Relaxed point defects in Mg2Ge2As3P (C2)

Each is one defect in a periodic cell, named by the atoms that it adds and removes. Nearby atoms may have rearranged, and its site needn't be the most stable one. Unless it was free, the lattice is the bulk crystal's, which may come from another functional.

One interstitial Ga atom (As18GaGe12Mg12P6, charge +3), relaxed in r2SCAN:
49
Lattice="-3.4533 8.8984 -5.2076 3.4533 8.8984 5.2076 5.5047 0 -10.4165" pbc="T T T"
As 3.141 7.374 -11.856
As 3.179 13.335 -11.782
Mg 1.131 8.848 -11.15
As 5.506 10.172 -10.411
Ga 3.435 2.917 -9.846
Mg 3.677 6.07 -9.704
Mg 3.643 11.849 -9.691
As 1.641 10.335 -9.06
As 1.71 4.462 -8.894
Ge 5.923 8.771 -8.488
Ge 5.996 14.707 -8.406
Ge 6.165 2.896 -8.339
P 4.1 1.748 -7.863
P 4.116 7.563 -7.756
P 4.098 13.486 -7.813
Ge 2.227 8.824 -7.249
Ge 2.202 14.726 -7.206
Ge 2.179 2.944 -7.011
As 0.436 7.306 -6.676
As 6.736 10.268 -6.606
Mg 4.456 11.831 -5.995
Mg 4.606 5.922 -5.898
Mg -1.523 8.857 -5.916
As 2.684 16.106 -5.281
As 2.69 10.132 -5.242
As 2.742 4.28 -5.113
Mg 0.836 5.944 -4.491
Mg 7.169 8.713 -4.468
Mg 0.873 11.86 -4.519
As 5.093 7.355 -3.793
As -1.06 10.289 -3.773
Ge 3.234 8.816 -3.273
Ge 3.122 14.826 -3.3
Ge 3.252 2.869 -3.226
P 1.449 1.537 -2.634
P 1.368 7.558 -2.624
P 1.359 13.47 -2.638
Ge -0.375 2.827 -2.106
Ge -0.473 8.81 -1.953
Ge -0.463 14.757 -1.947
As 3.796 4.378 -1.412
As 3.805 10.318 -1.446
Mg 1.9 6.033 -0.716
Mg 1.855 11.873 -0.73
As 0.004 4.141 0.001
As 0.11 16.044 0.024
Mg 4.288 8.892 0.673
As 2.344 13.273 1.408
As 2.332 7.378 1.474

One interstitial Ga atom (As18GaGe12Mg12P6, charge +1), relaxed in r2SCAN:
49
Lattice="-3.4533 8.8984 -5.2076 3.4533 8.8984 5.2076 5.5047 0 -10.4165" pbc="T T T"
As 3.14 7.326 -11.781
As 3.097 13.277 -11.817
Mg 1.018 8.945 -11.3
As 5.52 10.146 -10.385
Mg 3.924 5.811 -9.696
Mg 3.629 11.821 -9.722
Ga 1.767 7.371 -9.22
As 1.684 4.457 -8.971
As 1.63 10.283 -9.015
Ge 6.015 2.875 -8.433
Ge 6.006 8.821 -8.406
Ge 6.004 14.702 -8.418
P 4.086 1.679 -7.913
P 4.134 7.583 -7.758
P 4.142 13.431 -7.817
Ge 2.255 2.916 -7.168
Ge 2.281 14.694 -7.223
Ge 2.314 8.954 -7.027
As 0.418 7.365 -6.647
As 6.632 10.337 -6.614
As 0.429 13.258 -6.642
Mg 4.599 5.928 -5.879
Mg -1.586 8.866 -5.912
Mg 4.69 11.896 -5.885
As 2.747 4.226 -5.186
As 2.612 16.034 -5.208
As 2.794 10.277 -5.07
Mg 0.889 5.932 -4.495
Mg 7.108 8.874 -4.534
Mg 0.786 11.84 -4.478
As -1.065 4.388 -3.753
As 5.124 7.373 -3.77
As -1.14 10.261 -3.755
Ge 3.221 2.859 -3.235
Ge 3.257 8.825 -3.18
Ge 3.089 14.65 -3.195
P 1.39 1.564 -2.607
P 1.387 7.543 -2.596
P 1.272 13.375 -2.526
Ge -0.444 2.854 -1.978
Ge -0.478 8.798 -1.931
Ge -0.532 14.721 -1.911
As 3.874 10.334 -1.391
Mg 1.978 5.961 -0.717
Mg 1.885 11.821 -0.633
As 0.19 4.172 -0.044
As 0.025 16.069 0.036
Mg 4.268 8.891 0.73
As 2.33 7.329 1.477

One interstitial Ga atom (As18GaGe12Mg12P6, charge -1), loosely relaxed in r2SCAN:
49
Lattice="-3.4533 8.8984 -5.2076 3.4533 8.8984 5.2076 5.5047 0 -10.4165" pbc="T T T"
As 3.219 7.335 -11.863
Mg 1.19 8.785 -11.052
Mg 3.875 6.017 -9.715
Mg 3.628 11.867 -9.727
As 1.961 4.398 -8.958
As 1.65 10.353 -8.985
Ga 1.353 6.924 -8.932
Ge 6.037 14.755 -8.484
Ge 5.998 2.861 -8.427
Ge 6.024 8.874 -8.404
P 4.174 1.553 -7.755
P 4.137 7.693 -7.785
P 4.159 13.508 -7.849
Ge 2.25 14.786 -7.347
Ge 2.301 2.825 -7.167
Ge 2.29 9.005 -7.019
As 0.477 7.452 -6.691
As 6.517 4.403 -6.623
As 6.635 10.416 -6.622
Mg 4.519 5.938 -6.003
Mg -1.558 8.854 -5.987
Mg 4.687 11.988 -5.878
As 2.56 15.995 -5.263
As 2.695 4.223 -5.226
As 2.824 10.339 -5.093
Mg 0.875 6.012 -4.586
Mg 7.105 8.936 -4.521
Mg 0.745 11.861 -4.525
Ge 2.836 13.728 -4.239
As 5.098 7.39 -3.933
As -1.156 10.275 -3.844
Ge 3.23 2.906 -3.267
Ge 3.262 8.829 -3.253
P 1.381 1.635 -2.616
P 1.39 7.575 -2.631
P 1.227 13.393 -2.549
Ge -0.448 2.944 -1.993
Ge -0.473 8.836 -2.012
Ge -0.55 14.735 -1.948
As 3.839 4.439 -1.497
As 3.874 10.281 -1.411
Mg 1.943 5.998 -0.729
Mg 1.89 11.825 -0.722
As 0.127 4.232 -0.007
As 0.011 10.17 -0.008
As -0.005 16.114 -0.018
Mg 4.304 8.895 0.745
As 2.337 7.373 1.449
As 2.403 13.313 1.364

One interstitial Ga atom (As18GaGe12Mg12P6, atomic moments summing to 0.5 μB), loosely relaxed in r2SCAN:
49
Lattice="-3.4533 8.8984 -5.2076 3.4533 8.8984 5.2076 5.5047 0 -10.4165" pbc="T T T"
As 3.194 7.327 -11.839
Mg 1.221 8.842 -11.066
Mg 3.885 5.992 -9.72
Mg 3.629 11.889 -9.745
As 1.959 4.373 -8.983
As 1.672 10.366 -8.979
Ga 1.196 6.741 -8.778
Ge 6.032 14.761 -8.483
Ge 5.996 2.861 -8.434
Ge 6.027 8.88 -8.438
P 4.157 13.516 -7.862
P 4.163 1.57 -7.771
P 4.13 7.688 -7.796
Ge 2.265 14.793 -7.351
Ge 2.315 2.842 -7.135
Ge 2.334 9.035 -7.031
As 6.524 4.41 -6.645
As 0.529 7.503 -6.615
As 6.635 10.396 -6.641
Mg 4.544 5.953 -5.99
Mg -1.587 8.858 -5.997
Mg 4.695 11.976 -5.919
As 2.664 16.026 -5.256
As 2.724 4.24 -5.21
As 2.828 10.354 -5.087
Mg 0.891 5.986 -4.545
Mg 7.107 8.932 -4.529
Mg 0.691 11.814 -4.527
Ge 2.777 13.682 -4.303
As 5.093 7.409 -3.917
As -1.186 10.233 -3.826
Ge 3.25 2.914 -3.257
Ge 3.259 8.847 -3.24
P 1.393 1.649 -2.617
P 1.385 7.587 -2.628
P 1.221 13.39 -2.578
Ge -0.457 2.935 -2.003
Ge -0.488 8.826 -1.984
Ge -0.555 14.747 -1.98
As 3.848 4.449 -1.479
As 3.878 10.31 -1.406
Mg 1.922 5.988 -0.744
Mg 1.885 11.84 -0.729
As 0.127 4.215 -0.017
As 0.004 10.187 -0.016
As -0.007 16.104 -0.031
Mg 4.338 8.908 0.74
As 2.349 7.381 1.413
As 2.392 13.316 1.366

One interstitial Ga atom (As18GaGe12Mg12P6, charge +2, atomic moments summing to 0.6 μB), relaxed in r2SCAN:
49
Lattice="-3.4533 8.8984 -5.2076 3.4533 8.8984 5.2076 5.5047 0 -10.4165" pbc="T T T"
As 3.151 7.362 -11.858
As 3.179 13.323 -11.762
Mg 1.157 8.84 -11.124
Ga 3.49 2.915 -9.823
Mg 3.627 5.998 -9.712
Mg 3.658 11.826 -9.683
As 1.647 10.322 -9.038
Ge 5.959 8.734 -8.506
Ge 5.989 14.742 -8.437
Ge 6.165 2.892 -8.335
P 4.141 1.699 -7.813
P 4.107 7.533 -7.79
P 4.109 13.501 -7.833
Ge 2.242 8.821 -7.218
Ge 2.233 14.737 -7.194
Ge 2.18 2.925 -7.068
As 6.602 10.314 -6.659
As 0.4 7.381 -6.625
As 0.387 13.261 -6.633
Mg 4.473 11.86 -5.985
Mg 4.612 5.931 -5.902
Mg -1.563 8.914 -5.909
As 2.741 4.272 -5.158
As 2.714 10.141 -5.227
As 2.708 16.104 -5.243
Mg 0.848 5.943 -4.507
Mg 7.113 8.779 -4.502
Mg 0.904 11.877 -4.499
As 5.09 7.357 -3.782
As -1.037 10.305 -3.767
As 5.053 13.308 -3.762
Ge 3.233 8.815 -3.259
Ge 3.246 2.871 -3.245
Ge 3.142 14.842 -3.222
P 1.408 1.568 -2.639
P 1.38 7.538 -2.621
P 1.362 13.484 -2.606
Ge -0.436 2.848 -2.089
Ge -0.465 8.794 -1.962
Ge -0.473 14.751 -1.948
As 3.81 10.304 -1.426
Mg 1.941 5.988 -0.737
Mg 1.855 11.859 -0.723
As 0.071 4.179 0.002
As 0.011 10.143 -0.006
As 0.062 16.09 0.004
Mg 4.294 8.873 0.69
As 2.348 7.324 1.442
As 2.336 13.296 1.394
